Relaxed surfaces of CuGaTe2 (I-42d)

Miller indices refer to the conventional cell with roughly a = 6.0 Å, c = 12.0 Å. A slab's termination, or an adsorbate's site, needn't be the most stable one. Unless it was free, the lattice is the bulk crystal's, which may come from another functional.

A (110) slab (6 Cu, 6 Ga and 12 Te atoms), relaxed in r2SCAN:
24
Lattice="7.3676 0 0 -2.4271 6.9563 0 0 0 25.0205" pbc="T T F"
Te 2.426 6.049 6.85
Te 0.002 2.643 7.122
Ga 6.96 0.137 7.754
Cu 2.206 3.745 7.782
Cu 1.482 6.841 9.113
Te 3.747 2.483 9.312
Ga -1.168 3.483 9.323
Te -1.039 6.124 9.361
Te 2.581 6.045 11.335
Cu -2.367 6.94 11.42
Te 0.032 2.552 11.506
Ga 2.548 3.396 11.495
Te -1.182 6.031 13.514
Ga 1.334 6.874 13.526
Cu -1.154 3.461 13.6
Te 3.794 2.567 13.686
Ga 0.045 0.004 15.697
Te 0.175 2.646 15.66
Te 2.533 5.961 15.709
Cu 2.696 3.363 15.908
Cu 3.419 0.267 17.238
Ga 5.746 3.615 17.266
Te -1.211 6.121 17.899
Te 3.64 2.571 18.17

A (101) slab (6 Cu, 6 Ga and 12 Te atoms), relaxed in r2SCAN with the first 10 atoms held:
24
Lattice="6.0332 0 0 -3.0166 6.7217 0 0 0 29.8207" pbc="T T F"
Te 1.508 6.003 11.908
Cu 3.017 4.014 12.521
Te 1.576 1.995 13.195
Cu 0 6.698 13.869
Te -1.508 4.709 14.483
Ga 0 2.66 15.217
Te 4.458 0.641 15.891
Ga 3.017 5.344 16.565
Te 1.508 3.295 17.299
Cu 3.017 1.307 17.913
Te 1.094 4.586 7.464
Cu 2.985 5.887 8.207
Cu 2.653 3.185 8.826
Te 1.592 0.75 9.122
Ga 0.098 5.367 9.748
Te 4.487 3.394 10.515
Ga -0.005 1.323 11.174
Te -1.449 6 18.589
Cu 0.074 4.05 19.323
Te 4.613 1.995 19.802
Ga 3.016 6.593 20.647
Ga 2.602 2.451 21.342
Te 1.372 4.7 21.456
Te 1.492 0.587 22.65

A (102) slab (10 Cu, 10 Ga and 20 Te atoms), relaxed in r2SCAN:
40
Lattice="6.0332 0 0 0 17.0271 0 0 0 22.8685" pbc="T T F"
Te 1.459 12.735 6.892
Te 1.476 8.503 6.958
Te 1.51 16.982 7.028
Te 1.479 4.232 7.092
Cu 2.629 6.398 7.688
Cu 2.616 10.645 7.672
Ga 2.651 14.747 7.788
Ga 2.698 2.087 7.856
Ga 0.168 8.545 9.159
Te 4.667 10.721 9.159
Cu 0.273 12.747 9.19
Ga 0.045 4.341 9.324
Te 4.535 6.443 9.31
Cu 0.161 16.959 9.257
Te 4.712 14.846 9.36
Te 4.7 2.041 9.452
Ga 3.179 10.652 11.321
Cu 3.067 2.078 11.444
Te 1.662 4.247 11.434
Cu 3.067 6.416 11.425
Te 1.57 12.761 11.434
Te 1.59 17.001 11.417
Te 1.59 8.521 11.451
Ga 3.179 14.87 11.547
Te 4.7 6.454 13.417
Ga 0.045 4.154 13.545
Te 4.712 10.676 13.508
Te 4.535 2.052 13.558
Cu 0.161 8.563 13.612
Cu 0.273 12.775 13.679
Te 4.667 14.801 13.71
Ga 0.168 16.977 13.709
Ga 2.698 6.408 15.013
Ga 2.651 10.775 15.08
Cu 2.629 2.097 15.181
Cu 2.616 14.877 15.197
Te 1.479 4.263 15.776
Te 1.51 8.54 15.841
Te 1.476 17.019 15.91
Te 1.459 12.787 15.976

A (111) slab (12 Cu, 12 Ga and 24 Te atoms), relaxed in r2SCAN with the first 19 atoms held:
48
Lattice="8.5322 0 0 -4.2661 12.7486 0 0 0 25.8628" pbc="T T F"
Cu 2.133 2.116 10.693
Ga 6.399 2.116 10.693
Te -2.085 9.89 11.24
Te 2.085 9.922 11.15
Cu 0 11.321 11.698
Ga 4.266 11.321 11.698
Te -0.048 6.346 12.245
Te 4.314 6.378 12.155
Cu -2.133 7.777 12.703
Ga 2.133 7.777 12.703
Te 2.085 2.834 13.16
Te 6.447 2.802 13.25
Cu 0 4.233 13.708
Ga 4.266 4.233 13.708
Te 0.048 12.038 14.165
Te 4.218 12.006 14.255
Ga 2.133 0.689 14.713
Cu 6.399 0.689 14.713
Te -2.181 8.494 15.17
Te 2.204 11.095 6.993
Te -2.164 11.09 7.138
Te 0.004 7.662 8.121
Ga 0.098 11.944 8.094
Cu 4.228 12.023 8.117
Te 4.127 7.593 8.189
Ga -2.237 8.933 8.728
Cu 2.1 9.104 8.664
Te 2.147 4.115 9.07
Te 6.351 4.193 9.1
Ga 0.06 5.542 9.681
Cu 4.192 5.526 9.697
Te 0.059 0.718 10.16
Te 4.212 0.679 10.248
Te 2.256 8.525 15.242
Ga 0.024 9.878 15.72
Cu 4.314 9.998 15.913
Ga -1.957 6.125 16.137
Cu 2.117 6.193 16.103
Te 0.135 4.711 16.304
Te 4.275 4.868 16.336
Cu 4.398 2.446 17.09
Te 6.623 1.377 17.22
Te 2.172 1.353 17.25
Cu -2.115 11.707 18.009
Ga 2.303 11.696 18.026
Te 0.044 10.392 18.29
Te 4.382 10.316 18.466
Ga 0.137 2.859 18.674
